Relaxed point defects in InAl3N4 (I-42m)

Each is one defect in a periodic cell, named by the atoms that it adds and removes. Nearby atoms may have rearranged, and its site needn't be the most stable one. Unless it was free, the lattice is the bulk crystal's, which may come from another functional.

One N vacancy (Al30In10N39, charge +3), loosely relaxed in r2SCAN:
79
Lattice="4.5342 0 8.9723 -9.0684 4.5342 0 -4.5342 -9.0684 0" pbc="T T T"
Al -6.799 -2.261 0
In -9.028 0.023 0.001
In -4.542 -0.012 0
Al -6.781 2.238 0.001
N -10.26 -5.815 1.192
N -5.828 -5.725 1.194
N -7.85 -3.274 1.204
N -3.3 -3.291 1.22
N -10.37 -1.289 1.212
N -1.241 -1.252 1.23
N -5.778 -1.245 1.216
N -7.816 1.244 1.221
N -3.271 1.226 1.202
Al -2.292 -4.523 2.238
Al -9.071 -2.275 2.241
Al -4.542 -2.258 2.249
Al -6.797 -0.014 2.246
Al -2.284 -0.007 2.241
Al -9.064 2.24 2.242
Al -6.851 -4.474 2.255
Al -4.485 2.213 2.252
Al -4.848 -6.537 2.49
Al -11.074 -4.839 2.489
N -8.052 -5.561 3.281
N -3.519 -5.56 3.275
N -10.095 -3.514 3.283
N -5.568 -3.51 3.277
N -1.029 -3.527 3.251
N -8.06 -1.033 3.26
N -3.503 -1.025 3.276
N 1.036 -1.024 3.265
N -5.555 1.02 3.278
N -1.021 1.032 3.264
In -2.278 -6.801 4.499
Al -9.042 -4.537 4.529
Al -4.548 -4.498 4.515
Al -0.013 -4.545 4.473
In -6.807 -2.252 4.482
In -2.252 -2.269 4.471
Al -4.532 -0.013 4.487
Al 0.008 0.007 4.497
In -6.788 2.213 4.538
In -2.313 2.272 4.546
N -3.507 -8.039 5.696
N -5.559 -5.56 5.697
N -1.032 -5.565 5.685
N -8.037 -3.499 5.713
N -3.49 -3.506 5.687
N 0.999 -3.51 5.692
N -5.564 -1.024 5.705
N -1.022 -1.019 5.682
N -3.513 1.012 5.713
N -5.556 3.509 5.717
Al -4.535 -6.804 6.732
Al -0.006 -6.788 6.704
Al -6.793 -4.529 6.713
Al -2.261 -4.534 6.722
Al -4.483 -2.251 6.685
Al -0.016 -2.261 6.725
Al -6.805 0.035 6.691
Al -2.255 -0.01 6.733
Al 2.236 -0.011 6.716
Al -4.545 2.237 6.724
N -3.289 -5.781 7.744
N -5.742 -3.313 7.73
N -7.856 -1.21 7.737
N -1.233 -7.803 7.768
N -1.252 -3.287 7.752
N -3.292 -1.243 7.762
N 1.243 -1.246 7.757
N -5.781 1.233 7.772
N -1.238 1.236 7.754
N -3.264 3.293 7.771
Al -6.57 -2.033 8.694
In 4.383 -0.152 8.825
Al -2.292 -6.793 8.968
In -4.497 -4.541 8.959
In -0.019 -4.493 8.969
Al 2.235 -2.288 8.967

One N vacancy (Al30In10N39, charge -3), loosely relaxed in r2SCAN:
79
Lattice="4.5342 0 8.9723 -9.0684 4.5342 0 -4.5342 -9.0684 0" pbc="T T T"
In -4.508 -4.607 0.028
In -9.176 -4.481 0.049
In -9.092 -0.021 0.009
In -13.445 -4.37 0.096
Al -11.43 -2.475 0.215
N -5.889 -5.711 1.226
N -7.828 -3.261 1.221
N -3.303 -3.265 1.2
N -10.328 -1.207 1.238
N -5.777 -1.24 1.207
N -1.226 -1.242 1.178
N -7.82 1.223 1.201
N -3.265 1.207 1.216
N -5.705 3.133 1.219
Al -11.192 -4.451 2.099
Al -4.495 -6.714 2.164
Al -2.287 -4.515 2.233
Al -9.119 -2.289 2.228
Al -4.542 -2.269 2.24
Al -6.813 -0.009 2.239
Al -2.218 -0.006 2.216
Al -9.043 2.299 2.193
Al -6.853 -4.504 2.261
Al -4.495 2.21 2.256
N 1.058 -0.978 3.209
N -1.004 1.056 3.246
N -8.047 -5.586 3.309
N -3.52 -5.452 3.331
N -5.586 -3.482 3.295
N -1.002 -3.482 3.252
N -8.057 -1.025 3.271
N -3.498 -1.03 3.258
N -5.56 0.992 3.286
N -10.017 -3.515 3.365
In -2.293 -6.804 4.437
Al 0.023 0.023 4.437
In -6.812 2.285 4.442
Al -9.057 -4.56 4.537
Al -4.549 -4.482 4.53
Al -0.015 -4.534 4.477
In -6.847 -2.265 4.517
In -2.257 -2.275 4.47
Al -4.532 -0.024 4.479
In -2.237 2.257 4.504
N -3.525 -8.043 5.685
N -1.043 -5.553 5.688
N -5.558 -5.545 5.71
N -8.054 -3.527 5.73
N -3.501 -3.47 5.724
N 1.028 -3.51 5.681
N -5.564 -1.019 5.692
N -1.002 -1.03 5.671
N -3.51 0.987 5.68
N -5.576 3.477 5.708
Al -4.527 -6.789 6.731
Al -2.282 -4.536 6.744
Al -4.551 -2.255 6.742
Al 0.001 -2.283 6.725
Al -6.82 -0.031 6.742
Al -2.258 -0.009 6.711
Al 2.257 0.005 6.727
Al -4.536 2.238 6.732
Al -0.028 -6.824 6.757
Al -6.826 -4.536 6.775
N -1.325 -7.813 7.718
N -5.792 -3.258 7.704
N 1.235 -1.255 7.745
N -5.792 1.217 7.75
N -1.226 1.212 7.737
N -3.277 3.201 7.702
N -3.337 -5.739 7.777
N -1.227 -3.304 7.772
N -7.828 -1.279 7.752
N -3.281 -1.235 7.756
Al -2.292 -6.788 8.966
Al -2.267 -2.277 8.971
Al 2.281 -2.256 8.96
In 0.012 0 8.969
Al -2.264 2.246 8.957

One N vacancy (Al30In10N39, charge +1), loosely relaxed in r2SCAN:
79
Lattice="4.5342 0 8.9723 -9.0684 4.5342 0 -4.5342 -9.0684 0" pbc="T T T"
Al -2.243 -2.237 0.001
In -13.435 -4.365 0.161
N -10.283 -5.815 1.197
N -5.81 -5.74 1.195
N -7.846 -3.286 1.203
N -3.28 -3.276 1.212
N -10.368 -1.292 1.201
N -5.78 -1.245 1.21
N -1.196 -1.202 1.198
N -7.833 1.232 1.208
N -3.279 1.236 1.208
Al -6.83 -4.506 2.244
Al -2.285 -4.535 2.23
Al -9.085 -2.28 2.232
Al -4.534 -2.258 2.241
Al -6.807 -0.008 2.237
Al -2.263 -0.009 2.229
Al -4.511 2.234 2.245
Al -9.078 2.256 2.227
Al -4.704 -6.696 2.334
Al -11.239 -4.703 2.33
N -8.05 -5.562 3.271
N -3.525 -5.578 3.253
N -10.12 -3.526 3.253
N -5.561 -3.51 3.265
N -1.034 -3.525 3.254
N -8.063 -1.038 3.256
N -3.503 -1.02 3.273
N 1.024 -1.041 3.282
N -5.563 1.017 3.273
N -1.03 1.027 3.286
In -2.282 -6.813 4.489
Al -9.068 -4.542 4.494
Al -4.549 -4.528 4.489
In -6.806 -2.262 4.478
In -2.26 -2.27 4.475
Al -9.077 -0.008 4.474
Al -4.534 -0.001 4.489
Al 0.006 -0.001 4.504
In -6.791 2.243 4.517
In -2.299 2.267 4.519
N -3.498 -8.051 5.711
N -5.563 -5.563 5.696
N -1.034 -5.569 5.682
N -8.047 -3.506 5.687
N -3.504 -3.515 5.683
N 1.011 -3.516 5.694
N -5.563 -1.027 5.695
N -1.03 -1.025 5.695
N -3.526 1.027 5.718
N -5.556 3.511 5.703
Al -4.537 -6.808 6.728
Al -0.014 -6.81 6.719
Al -6.816 -4.543 6.723
Al -2.266 -4.538 6.72
Al -4.519 -2.267 6.705
Al -0.003 -2.262 6.731
Al -6.796 0.016 6.716
Al -2.274 -0.005 6.733
Al 2.292 -0.003 6.76
Al -4.536 2.292 6.763
N -3.29 -5.785 7.746
N -5.761 -3.307 7.734
N -7.847 -1.226 7.736
N -1.203 -7.835 7.795
N -1.248 -3.293 7.752
N -3.299 -1.252 7.758
N 1.245 -1.243 7.759
N -5.778 1.24 7.767
N -1.248 1.237 7.753
N -3.301 3.328 7.797
Al -6.753 -2.217 8.845
Al -2.269 -6.809 8.958
In -4.521 -4.548 8.957
In 0.003 -4.504 8.967
Al -2.27 -2.267 8.969
In -4.539 -0.009 8.969
In -0.003 -0.003 8.968
Al -2.277 2.255 8.96

One N vacancy (Al30In10N39, charge -1), loosely relaxed in r2SCAN:
79
Lattice="4.5342 0 8.9723 -9.0684 4.5342 0 -4.5342 -9.0684 0" pbc="T T T"
Al -6.799 -6.807 0.003
In -4.517 -4.583 0.018
Al -11.505 -2.183 0.047
In -9.082 -0.014 0.004
In -4.528 -0.004 0.002
In -13.311 -4.433 0.251
N -10.204 -5.904 1.186
N -5.931 -5.674 1.206
N -7.87 -3.261 1.204
N -3.288 -3.265 1.203
N -10.339 -1.252 1.219
N -5.78 -1.247 1.212
N -1.203 -1.231 1.201
N -7.824 1.227 1.206
N -3.257 1.203 1.215
Al -4.553 -6.594 2.136
Al -11.308 -4.751 2.184
Al -2.309 -4.542 2.227
Al -9.11 -2.273 2.23
Al -4.528 -2.26 2.241
Al -6.81 -0.013 2.24
Al -2.209 -0.006 2.227
Al -9.067 2.258 2.23
Al -6.87 -4.479 2.259
Al -4.475 2.206 2.253
N -10.163 -3.561 3.205
N -0.942 1.076 3.22
N -8.058 -5.568 3.294
N -3.524 -5.503 3.329
N -5.577 -3.486 3.284
N -1.038 -3.522 3.257
N 1.034 -1.078 3.312
N -8.069 -1.037 3.268
N -3.48 -1.022 3.269
N -5.554 0.996 3.278
In -6.77 -6.799 4.478
In -2.299 -6.818 4.456
Al -9.102 -4.548 4.476
Al -4.553 -4.499 4.522
Al -0.023 -4.542 4.479
In -2.263 -2.28 4.489
In -6.82 -2.25 4.501
Al -4.514 -0.013 4.482
Al 0.028 0.011 4.479
In -6.784 2.238 4.51
N -3.487 -8.054 5.721
N -1.053 -5.576 5.679
N -5.562 -5.545 5.714
N -8.073 -3.513 5.67
N -3.526 -3.484 5.734
N 1.007 -3.51 5.687
N -5.551 -1.018 5.692
N -1.019 -1.019 5.684
N -3.498 1.018 5.682
N -5.563 3.503 5.703
Al -4.535 -6.805 6.729
Al -0.02 -6.814 6.722
Al -6.836 -4.532 6.738
Al -2.274 -4.539 6.735
Al 0.001 -2.266 6.731
Al -6.799 0.017 6.701
Al -2.268 -0.007 6.72
Al -4.519 2.275 6.732
Al -4.566 -2.255 6.76
Al 2.311 0 6.779
N -7.841 -1.21 7.651
N -1.238 1.22 7.747
N -3.282 3.27 7.725
N -1.171 -7.855 7.834
N -3.299 -5.786 7.751
N -5.85 -3.256 7.802
N -1.235 -3.3 7.763
N -3.295 -1.242 7.759
N 1.248 -1.247 7.758
N -5.773 1.239 7.751
In -4.562 -4.532 8.96
Al -2.27 -2.273 8.971
Al 2.294 -2.244 8.971
Al -2.271 2.257 8.952

One N vacancy (Al30In10N39, charge +2, atomic moments summing to 0.5 μB), loosely relaxed in r2SCAN:
79
Lattice="4.5342 0 8.9723 -9.0684 4.5342 0 -4.5342 -9.0684 0" pbc="T T T"
In -4.503 -9.04 0.032
N -10.271 -5.818 1.193
N -5.82 -5.731 1.195
N -7.849 -3.28 1.203
N -3.287 -3.281 1.214
N -10.37 -1.289 1.204
N -5.779 -1.246 1.211
N -1.217 -1.227 1.213
N -7.825 1.236 1.213
N -3.276 1.231 1.206
Al -2.289 -4.528 2.234
Al -9.08 -2.277 2.236
Al -4.538 -2.258 2.244
Al -6.803 -0.012 2.24
Al -2.275 -0.011 2.234
Al -9.073 2.245 2.233
Al -6.842 -4.489 2.252
Al -4.499 2.223 2.25
Al -4.776 -6.617 2.411
Al -11.158 -4.772 2.408
N -8.052 -5.562 3.276
N -3.523 -5.568 3.265
N -10.108 -3.521 3.267
N -5.564 -3.509 3.27
N -1.033 -3.527 3.253
N -8.062 -1.036 3.257
N -3.503 -1.023 3.274
N 1.028 -1.037 3.274
N -5.56 1.017 3.275
N -1.027 1.028 3.276
In -2.281 -6.808 4.494
Al -9.056 -4.541 4.512
Al -4.55 -4.512 4.503
Al -0.012 -4.545 4.473
In -6.806 -2.259 4.48
In -2.257 -2.269 4.472
Al -4.533 -0.007 4.488
Al 0.009 0.003 4.502
In -6.786 2.229 4.528
In -2.308 2.27 4.534
N -3.5 -8.047 5.706
N -5.56 -5.563 5.697
N -1.034 -5.568 5.684
N -8.042 -3.503 5.7
N -3.498 -3.51 5.685
N 1.005 -3.514 5.691
N -5.564 -1.025 5.699
N -1.025 -1.022 5.687
N -3.521 1.021 5.718
N -5.556 3.51 5.71
Al -4.536 -6.808 6.73
Al -0.012 -6.8 6.711
Al -6.804 -4.537 6.717
Al -2.265 -4.537 6.721
Al -4.502 -2.258 6.694
Al -0.009 -2.261 6.727
Al -6.799 0.027 6.702
Al -2.264 -0.007 6.731
Al 2.27 -0.008 6.744
Al -4.541 2.271 6.748
N -3.289 -5.784 7.747
N -5.751 -3.31 7.729
N -7.853 -1.215 7.733
N -1.217 -7.82 7.783
N -1.251 -3.291 7.751
N -3.296 -1.245 7.758
N 1.244 -1.246 7.757
N -5.78 1.237 7.767
N -1.243 1.236 7.754
N -3.282 3.311 7.784
Al -6.67 -2.13 8.77
Al -2.28 -6.802 8.963
In -4.511 -4.544 8.959
In -0.006 -4.497 8.968
Al -2.269 -2.264 8.969
Al 2.268 -2.258 8.968
In -4.52 0.007 8.969
In -0.004 -0.008 8.969
Al -2.263 2.246 8.965

One N vacancy (Al30In10N39, charge -2, atomic moments summing to 0.5 μB), loosely relaxed in r2SCAN:
79
Lattice="4.5342 0 8.9723 -9.0684 4.5342 0 -4.5342 -9.0684 0" pbc="T T T"
In -4.515 -4.581 0.018
In -9.158 -4.497 0.038
In -9.088 -0.023 0.001
Al -11.324 -2.463 0.116
In -4.41 -8.827 0.182
N -5.884 -5.693 1.214
N -7.837 -3.257 1.218
N -3.301 -3.271 1.209
N -10.343 -1.227 1.219
N -5.775 -1.239 1.205
N -1.221 -1.242 1.193
N -7.824 1.217 1.2
N -3.263 1.214 1.212
N -5.699 3.135 1.217
Al -11.165 -4.493 2.102
Al -4.628 -6.757 2.186
Al -2.289 -4.528 2.229
Al -9.119 -2.286 2.23
Al -4.541 -2.262 2.243
Al -6.809 -0.009 2.24
Al -2.231 -0.008 2.221
Al -9.046 2.286 2.199
Al -6.853 -4.492 2.259
Al -4.49 2.209 2.26
N 1.073 -0.975 3.2
N -8.049 -5.575 3.301
N -3.545 -5.532 3.27
N -10.045 -3.514 3.345
N -5.579 -3.486 3.287
N -1.009 -3.501 3.251
N -8.059 -1.032 3.263
N -3.501 -1.021 3.268
N -5.559 0.996 3.286
N -1.043 1.044 3.29
Al 0.027 0.018 4.448
In -2.292 -6.808 4.452
Al -9.064 -4.553 4.529
Al -4.552 -4.513 4.501
Al -0.008 -4.541 4.476
In -6.833 -2.263 4.509
In -2.251 -2.271 4.464
Al -4.535 -0.009 4.492
In -6.804 2.282 4.455
In -2.269 2.263 4.522
N -3.521 -8.043 5.694
N -1.033 -5.559 5.692
N -5.567 -5.548 5.707
N -8.048 -3.519 5.714
N -3.49 -3.496 5.687
N 1.028 -3.52 5.689
N -5.561 -1.021 5.693
N -1.002 -1.027 5.672
N -3.523 1.008 5.713
N -5.574 3.487 5.708
Al -4.535 -6.79 6.728
Al -0.015 -6.823 6.749
Al -2.278 -4.541 6.737
Al -4.527 -2.263 6.71
Al 0.004 -2.277 6.724
Al -6.808 -0.031 6.747
Al -2.259 -0.007 6.716
Al 2.266 0.003 6.732
Al -6.822 -4.532 6.761
Al -4.543 2.27 6.76
N -1.298 -7.811 7.718
N -5.759 -3.272 7.674
N -3.279 -1.247 7.748
N -1.242 1.229 7.738
N -3.329 -5.749 7.772
N -1.23 -3.303 7.763
N -7.809 -1.297 7.789
N 1.237 -1.251 7.752
N -5.792 1.224 7.76
N -3.305 3.282 7.772
Al -2.279 -6.792 8.962
Al -2.266 -2.276 8.971
Al 2.282 -2.253 8.97
In 0.006 0.009 8.966
Al -2.27 2.255 8.965

One Al vacancy (Al29In10N40, charge -3), loosely relaxed in r2SCAN:
79
Lattice="4.5342 0 8.9723 -9.0684 4.5342 0 -4.5342 -9.0684 0" pbc="T T T"
Al -11.304 -2.285 0.002
In -4.514 -8.974 0.1
In -4.558 -4.645 0.121
N -6.039 -5.637 1.1
N -12.114 -3.442 1.096
N -10.247 -5.833 1.207
N -3.295 -3.275 1.191
N -7.891 -3.23 1.209
N -1.231 -1.264 1.193
N -10.297 -1.191 1.2
N -5.793 -1.248 1.202
N -3.308 1.187 1.201
N -7.797 1.253 1.203
Al -11.283 -4.554 2.228
Al -6.859 -4.513 2.227
Al -4.563 -2.304 2.235
Al -9.105 -2.24 2.247
Al -6.798 -0.001 2.241
Al -4.502 2.24 2.244
Al -9.032 2.301 2.237
Al -2.244 -4.486 2.255
Al -2.289 -0.054 2.253
N -8.07 -5.563 3.293
N -10.071 -3.504 3.294
N -5.612 -3.497 3.279
N -0.955 -3.453 3.268
N -3.57 -1.09 3.271
N -8.047 -1.008 3.279
N 1.084 -1.043 3.283
N -5.553 1.008 3.277
N -3.357 -5.317 3.388
N -1.177 0.763 3.394
In -6.706 -6.821 4.364
In -2.358 -6.781 4.385
Al -9.07 -4.531 4.502
Al -4.516 -4.501 4.48
Al -0.013 -4.531 4.495
In -6.816 -2.257 4.501
In -2.256 -2.269 4.479
Al -4.52 -0.006 4.488
Al -0.01 -0.042 4.483
In -6.784 2.251 4.504
N -3.509 -8.061 5.682
N -1.024 -5.572 5.698
N -5.571 -5.548 5.67
N -8.05 -3.504 5.714
N -3.506 -3.465 5.732
N 1.034 -3.523 5.713
N -1.002 -1.074 5.748
N -5.565 -1.01 5.707
N -3.506 1.036 5.687
N -5.557 3.51 5.711
Al -4.551 -6.804 6.676
Al -0.017 -6.794 6.741
Al -6.8 -4.537 6.731
Al -2.27 -4.546 6.727
Al -4.519 -2.246 6.726
Al -2.26 0.003 6.698
Al 2.269 0.01 6.73
Al -4.509 2.275 6.727
Al -0.003 -2.306 6.763
Al -6.809 -0.007 6.752
N -3.339 -5.799 7.699
N -5.74 -3.277 7.709
N -1.244 1.239 7.735
N -1.253 -7.827 7.768
N -1.232 -3.319 7.78
N -7.821 -1.249 7.772
N -3.281 -1.222 7.755
N 1.25 -1.248 7.752
N -5.77 1.244 7.751
N -3.294 3.297 7.761
Al -2.309 -6.791 8.968
In -4.53 -4.535 8.958
Al -2.276 -2.283 8.963
Al 2.273 -2.267 8.964
In -4.516 0.019 8.969
In -0.015 -0.014 8.951
Al -2.25 2.283 8.958

One Al vacancy (Al29In10N40, charge -2, atomic moments summing to 0.7 μB), loosely relaxed in r2SCAN:
79
Lattice="4.5342 0 8.9723 -9.0684 4.5342 0 -4.5342 -9.0684 0" pbc="T T T"
Al -11.305 -2.279 0.002
In -4.511 -8.996 0.072
In -4.538 -4.62 0.097
N -6.031 -5.623 1.091
N -12.133 -3.444 1.101
N -10.252 -5.828 1.207
N -3.291 -3.274 1.195
N -7.883 -3.242 1.207
N -1.229 -1.259 1.194
N -10.299 -1.197 1.2
N -5.789 -1.248 1.204
N -3.303 1.194 1.202
N -7.8 1.252 1.202
Al -11.281 -4.561 2.234
Al -6.863 -4.495 2.248
Al -2.237 -4.487 2.249
Al -4.56 -2.298 2.237
Al -9.1 -2.241 2.246
Al -2.302 -0.062 2.233
Al -6.8 -0.001 2.24
Al -4.509 2.239 2.244
Al -9.032 2.294 2.236
N -8.065 -5.564 3.288
N -10.073 -3.506 3.289
N -5.604 -3.497 3.282
N -0.962 -3.459 3.266
N -3.556 -1.082 3.274
N -8.047 -1.012 3.277
N 1.078 -1.039 3.281
N -5.553 1.007 3.277
N -3.362 -5.328 3.383
N -1.192 0.777 3.402
In -6.736 -6.803 4.404
In -2.339 -6.782 4.397
Al -9.07 -4.531 4.5
Al -4.525 -4.5 4.487
Al -0.011 -4.531 4.492
In -6.814 -2.252 4.503
In -2.26 -2.281 4.48
Al -4.525 -0.01 4.488
Al 0.012 -0.042 4.489
In -6.786 2.247 4.503
N -3.507 -8.052 5.682
N -1.023 -5.572 5.698
N -5.569 -5.549 5.677
N -8.049 -3.505 5.71
N -3.504 -3.473 5.731
N 1.03 -3.523 5.713
N -1.012 -1.065 5.73
N -5.563 -1.013 5.708
N -3.504 1.031 5.685
N -5.557 3.51 5.707
Al -4.547 -6.801 6.687
Al -0.012 -6.798 6.739
Al -6.803 -4.533 6.733
Al -2.268 -4.547 6.726
Al -4.521 -2.25 6.728
Al -6.805 -0.006 6.748
Al -2.262 0.002 6.705
Al 2.269 0.006 6.726
Al -4.515 2.273 6.725
Al 0 -2.298 6.754
N -3.329 -5.792 7.714
N -5.747 -3.28 7.719
N -1.242 1.24 7.735
N -1.25 -7.83 7.767
N -1.232 -3.317 7.781
N -7.823 -1.248 7.774
N -3.28 -1.228 7.755
N 1.248 -1.246 7.752
N -5.769 1.243 7.752
N -3.292 3.292 7.757
Al -2.312 -6.81 8.957
In -4.539 -4.533 8.958
Al -2.276 -2.279 8.967
Al 2.274 -2.266 8.961
In -4.514 0.014 8.966
In -0.019 -0.014 8.951
Al -2.251 2.28 8.959

One In vacancy (Al30In9N40, charge -3), relaxed in r2SCAN:
79
Lattice="4.5342 0 8.9723 -9.0684 4.5342 0 -4.5342 -9.0684 0" pbc="T T T"
In -9.092 -4.538 -0.001
Al -11.382 -2.313 0.02
Al -2.221 -2.224 0.021
N -10.307 -5.783 1.222
N -5.787 -5.779 1.213
N -7.824 -3.292 1.21
N -3.306 -3.31 1.198
N -10.291 -1.23 1.196
N -5.774 -1.242 1.206
N -7.812 1.243 1.212
N -3.291 1.249 1.219
N -12.318 -3.248 1.258
N -1.285 -1.286 1.257
Al -4.512 -6.86 2.191
Al -11.393 -4.509 2.186
Al -6.797 -4.547 2.236
Al -2.265 -4.541 2.233
Al -9.08 -2.269 2.239
Al -4.524 -2.27 2.232
Al -0.019 -2.208 2.182
Al -6.802 0.009 2.233
Al -2.207 -0.021 2.185
Al -4.531 2.266 2.237
N -8.037 -5.563 3.277
N -3.51 -5.549 3.276
N -10.077 -3.518 3.275
N -5.56 -3.507 3.267
N -1.01 -3.524 3.266
N -8.032 -1.028 3.268
N -3.526 -1.023 3.27
N 1.027 -1.031 3.28
N -5.561 1.022 3.273
N -1.034 1.029 3.284
In -2.256 -2.263 4.444
In -2.267 -6.814 4.482
Al -9.068 -4.537 4.492
Al -4.529 -4.534 4.482
In -6.807 -2.276 4.494
Al -9.066 -0.003 4.481
Al -4.532 0.001 4.484
Al -0.001 0.001 4.475
In -6.799 2.284 4.483
In -2.26 2.265 4.507
N -3.521 -8.052 5.689
N -5.545 -5.544 5.695
N -1.019 -5.549 5.688
N -8.037 -3.509 5.687
N -3.502 -3.494 5.69
N 1.03 -3.511 5.693
N -5.56 -1.025 5.695
N -1.026 -1.034 5.693
N -3.516 1.011 5.695
N -5.558 3.504 5.687
Al -4.531 -6.8 6.727
Al -2.267 -4.544 6.724
Al -4.539 -2.268 6.731
Al 0.009 -2.267 6.727
Al -6.801 0 6.738
Al -2.264 0.007 6.728
Al -0.026 -6.862 6.777
Al -6.858 -4.559 6.785
Al 2.324 0.024 6.776
Al -4.51 2.325 6.782
N -1.284 -7.787 7.709
N 1.245 -1.256 7.748
N -7.82 -1.246 7.745
N -3.245 3.246 7.711
N -3.304 -5.76 7.766
N -5.773 -3.282 7.752
N -1.24 -3.296 7.756
N -3.287 -1.243 7.758
N -5.781 1.24 7.75
N -1.224 1.224 7.766
Al -2.223 -6.85 8.944
Al -2.306 2.313 8.947
In 0.003 -4.563 8.968
Al -2.264 -2.269 8.969
In -4.534 0.023 8.968
In 0.03 0.002 8.967

One In vacancy (Al30In9N40, charge -2, atomic moments summing to 0.7 μB), loosely relaxed in r2SCAN:
79
Lattice="4.5342 0 8.9723 -9.0684 4.5342 0 -4.5342 -9.0684 0" pbc="T T T"
Al -6.769 -6.836 0.001
Al -11.373 -2.316 0.011
N -10.307 -5.783 1.218
N -5.777 -5.777 1.216
N -7.822 -3.295 1.209
N -3.291 -3.294 1.201
N -10.301 -1.237 1.197
N -5.774 -1.243 1.206
N -7.817 1.245 1.206
N -3.296 1.248 1.22
N -12.322 -3.257 1.26
N -1.296 -1.277 1.262
Al -4.519 -6.85 2.207
Al -11.379 -4.521 2.198
Al -6.796 -4.543 2.24
Al -2.264 -4.539 2.233
Al -9.078 -2.274 2.236
Al -4.525 -2.265 2.234
Al 0.001 -2.218 2.195
Al -6.804 0.007 2.231
Al -2.23 0.003 2.211
Al -4.535 2.268 2.241
N -8.036 -5.564 3.275
N -3.508 -5.551 3.272
N -10.081 -3.52 3.272
N -5.555 -3.506 3.267
N -1.013 -3.513 3.263
N -8.038 -1.029 3.264
N -3.515 -1.022 3.272
N 1.027 -1.028 3.28
N -5.562 1.02 3.27
N -1.031 1.029 3.289
In -2.268 -6.814 4.474
Al -9.066 -4.539 4.488
Al -4.529 -4.534 4.482
In -6.804 -2.274 4.488
In -2.258 -2.265 4.461
Al -9.065 -0.005 4.479
Al -4.534 0.002 4.484
Al 0.001 0.001 4.481
In -6.799 2.275 4.482
In -2.262 2.27 4.508
N -3.513 -8.048 5.694
N -1.019 -5.564 5.692
N -5.544 -5.545 5.696
N -8.035 -3.511 5.685
N -3.499 -3.502 5.693
N 1.027 -3.513 5.694
N -5.558 -1.028 5.694
N -1.027 -1.029 5.696
N -3.516 1.016 5.695
N -5.56 3.504 5.685
Al -4.533 -6.8 6.727
Al -2.263 -4.545 6.726
Al -4.536 -2.272 6.729
Al 0.004 -2.268 6.725
Al -6.799 -0.002 6.732
Al -2.269 0.009 6.729
Al -6.842 -4.552 6.773
Al -9.067 -2.316 6.761
Al 2.301 -0.002 6.753
Al -4.515 2.319 6.769
N -1.297 -7.788 7.704
N 1.238 -1.251 7.749
N -5.778 1.241 7.748
N -3.253 3.261 7.709
N -3.289 -5.776 7.763
N -5.768 -3.288 7.754
N -1.238 -3.298 7.757
N -7.817 -1.247 7.751
N -3.287 -1.245 7.755
N -1.233 1.234 7.763
Al -2.306 2.316 8.95
In 0.01 -4.552 8.971
In -4.549 -4.542 8.971
Al -2.265 -2.271 8.969
Al 2.302 -2.231 8.969
In -4.534 0.013 8.965
In 0.014 0.007 8.968

One interstitial N atom (Al30In10N41, charge +1, atomic moments summing to 1.4 μB), loosely relaxed in r2SCAN:
81
Lattice="4.5342 0 8.9723 -9.0684 4.5342 0 -4.5342 -9.0684 0" pbc="T T T"
Al -2.312 -2.232 0
N -9.842 -1.624 1
N -10.839 -0.823 1.08
N -10.303 -5.76 1.198
N -5.75 -5.791 1.19
N -7.721 -3.378 1.195
N -12.349 -3.28 1.194
N -3.421 -3.163 1.21
N -5.832 -1.191 1.196
N -1.27 -1.225 1.207
N -7.847 1.273 1.215
N -3.3 1.258 1.202
Al -4.533 -6.793 2.23
Al -6.748 -4.583 2.249
Al -11.327 -4.53 2.222
Al -0.033 -2.237 2.237
Al -6.826 0.025 2.242
Al -2.287 0.023 2.24
Al -4.537 2.276 2.237
Al -4.624 -2.183 2.256
Al -2.514 -4.271 2.386
Al -8.844 -2.458 2.35
N 1.02 -1.008 3.248
N -8.037 -5.564 3.273
N -3.559 -5.529 3.298
N -10.079 -3.521 3.27
N -5.571 -3.487 3.292
N -1.073 -3.471 3.277
N -8.052 -1.032 3.279
N -3.538 -0.987 3.28
N -5.58 1.043 3.264
N -1.025 1.038 3.256
In -2.271 -6.785 4.452
Al -9.073 -4.556 4.491
Al -4.575 -4.517 4.521
Al -0.033 -4.523 4.471
In -6.795 -2.255 4.534
In -2.298 -2.201 4.52
Al -4.556 0.035 4.488
Al 0.004 0.02 4.461
In -6.821 2.284 4.47
In -2.266 2.26 4.483
N -3.511 -8.024 5.67
N -5.576 -5.563 5.703
N -1.049 -5.549 5.67
N -8.063 -3.512 5.691
N -3.525 -3.492 5.695
N 1.003 -3.496 5.672
N -5.564 -0.997 5.71
N -1.012 -0.997 5.679
N -3.524 1.042 5.706
N -5.581 3.517 5.687
Al -4.532 -6.794 6.717
Al -0.048 -6.802 6.689
Al -6.825 -4.556 6.706
Al -2.276 -4.523 6.711
Al -4.542 -2.257 6.717
Al -0.007 -2.251 6.71
Al -6.833 0.02 6.706
Al -2.242 0.023 6.697
Al 2.247 0.014 6.711
Al -4.558 2.299 6.706
N -1.257 -7.824 7.744
N -3.289 -5.768 7.74
N -5.79 -3.312 7.712
N -1.244 -3.281 7.731
N -7.873 -1.237 7.696
N -3.265 -1.244 7.714
N 1.224 -1.221 7.739
N -5.815 1.266 7.751
N -1.25 1.26 7.752
N -3.313 3.296 7.756
Al -6.916 -2.351 8.826
In -4.402 0.135 8.81
Al -2.273 -6.796 8.958
In -4.524 -4.526 8.955
In -0.009 -4.516 8.955
Al -2.255 -2.268 8.955
In -0.011 0.018 8.965
In 4.505 0.001 8.966
Al -2.26 2.299 8.965
